Relaxed structures from a DFT study of the etch step (*Si)SiF3 + F(g) → *Si• + SiF4(g) (F• breaking the last Si-Si back bond; once the site has reacted with 2 F2) on Si(100)-(2×1), with one F on each dimer atom

They can include metastable forms and reference structures, such as a clean host or a free molecule. Learned potentials proposed many of the starting structures, and made any amorphous part.

A slab (F13H16Si56, net moment 1 μB), relaxed in r2SCAN+rVV10 with the first 32 atoms held:
85
Lattice="10.8715 0 0 0 10.8715 0 0 0 25" pbc="T T F"
H 0.81 0.81 6
H 6.24 0.8 6
H 1.91 1.91 6
H 7.35 1.91 6
H 3.52 3.52 6
H 8.96 3.52 6
H 4.63 4.63 6
H 10.07 4.63 6
H 0.8 6.24 6
H 6.24 6.24 6
H 1.91 7.35 6
H 7.35 7.35 6
H 3.52 8.96 6
H 8.96 8.96 6
H 4.63 10.07 6
H 10.07 10.07 6
Si 0 0 6.93
Si 5.44 0 6.93
Si 2.72 2.72 6.93
Si 8.15 2.72 6.93
Si 0 5.44 6.93
Si 5.44 5.44 6.93
Si 2.72 8.15 6.93
Si 8.15 8.15 6.93
Si 4.08 1.36 8.29
Si 9.51 1.36 8.29
Si 1.36 4.08 8.29
Si 6.79 4.08 8.29
Si 4.08 6.79 8.29
Si 9.51 6.79 8.29
Si 1.36 9.51 8.29
Si 6.79 9.51 8.29
Si 8.136 0.018 9.638
Si 10.853 2.741 9.636
Si 2.708 5.449 9.645
Si 0.038 8.11 9.65
Si 5.418 8.157 9.65
Si 2.736 10.864 9.63
Si 5.448 2.706 9.656
Si 8.149 5.428 9.665
Si 1.332 1.345 10.932
Si 9.508 9.485 10.904
Si 4.044 4.069 10.969
Si 6.734 6.762 11
Si 4.085 9.535 11.028
Si 6.807 1.375 11.062
Si 9.532 4.093 11.051
Si 1.411 6.785 11.09
Si 2.722 2.656 12.25
Si 8.138 8.159 12.243
Si 10.865 10.831 12.24
Si 5.435 0.01 12.423
Si 8.185 2.742 12.431
Si 5.368 5.377 12.378
Si 2.77 8.194 12.44
Si 0.026 5.429 12.456
Si 9.569 1.285 13.67
Si 4.018 1.394 13.723
Si 9.486 6.887 13.681
Si 1.313 9.548 13.712
Si 6.909 9.543 13.694
Si 6.808 4.135 13.754
Si 4.244 6.909 13.772
Si 0.886 4.174 14.301
F 2.416 4.544 14.684
Si 2.262 0.426 14.935
Si 7.741 5.963 14.92
Si 6.124 7.741 14.901
Si 10.357 8.688 14.917
Si 8.686 10.406 14.907
Si 0.477 1.989 14.987
Si 5.462 2.706 15.03
F 1.45 6.762 15.417
F 10.823 4.781 15.47
Si 3.004 6.855 15.731
F 6.423 1.666 15.764
F 4.682 3.506 16.154
F 3.133 8.348 16.244
F 2.662 0.126 16.45
F 8.091 5.596 16.434
F 5.788 8.043 16.44
F 8.358 10.73 16.434
F 0.036 2.114 16.524
F 10.61 8.411 16.47
F 3.363 5.9 16.915

A slab (F9H16Si55, net moment 1 μB), relaxed in r2SCAN+rVV10 with the first 32 atoms held:
80
Lattice="10.8715 0 0 0 10.8715 0 0 0 25" pbc="T T F"
H 0.81 0.81 6
H 6.24 0.8 6
H 1.91 1.91 6
H 7.35 1.91 6
H 3.52 3.52 6
H 8.96 3.52 6
H 4.63 4.63 6
H 10.07 4.63 6
H 0.8 6.24 6
H 6.24 6.24 6
H 1.91 7.35 6
H 7.35 7.35 6
H 3.52 8.96 6
H 8.96 8.96 6
H 4.63 10.07 6
H 10.07 10.07 6
Si 0 0 6.93
Si 5.44 0 6.93
Si 2.72 2.72 6.93
Si 8.15 2.72 6.93
Si 0 5.44 6.93
Si 5.44 5.44 6.93
Si 2.72 8.15 6.93
Si 8.15 8.15 6.93
Si 4.08 1.36 8.29
Si 9.51 1.36 8.29
Si 1.36 4.08 8.29
Si 6.79 4.08 8.29
Si 4.08 6.79 8.29
Si 9.51 6.79 8.29
Si 1.36 9.51 8.29
Si 6.79 9.51 8.29
Si 8.131 0.018 9.648
Si 10.863 2.732 9.642
Si 8.166 5.418 9.644
Si 2.697 5.456 9.649
Si 0.017 8.132 9.648
Si 5.418 8.16 9.648
Si 2.734 10.865 9.644
Si 5.455 2.698 9.65
Si 4.073 4.076 10.936
Si 9.506 9.507 10.937
Si 1.365 1.371 10.957
Si 9.512 4.068 11.044
Si 6.782 6.776 10.954
Si 4.074 9.511 11.046
Si 6.789 1.355 11.077
Si 1.357 6.791 11.076
Si 2.728 2.746 12.295
Si 5.409 5.416 12.294
Si 8.137 8.155 12.269
Si 10.87 10.869 12.261
Si 8.168 2.722 12.445
Si 10.843 5.43 12.447
Si 2.719 8.17 12.449
Si 5.422 10.851 12.454
Si 9.561 1.295 13.725
Si 4 1.381 13.726
Si 1.339 3.997 13.729
Si 6.772 4.14 13.723
Si 4.207 6.843 13.677
Si 9.447 6.85 13.726
Si 6.85 9.465 13.746
Si 1.3 9.565 13.727
F 2.235 4.916 14.717
Si 10.37 8.648 14.921
Si 8.667 10.363 14.941
Si 2.196 0.486 14.955
Si 0.47 2.189 14.966
Si 5.415 2.734 15.014
Si 7.657 5.946 14.951
Si 5.956 7.665 14.969
F 6.387 1.756 15.819
F 4.592 3.569 16.087
F 8.058 5.534 16.446
F 10.758 8.259 16.426
F 2.606 0.091 16.451
F 0.066 2.576 16.466
F 5.564 8.062 16.468
F 8.349 10.7 16.471
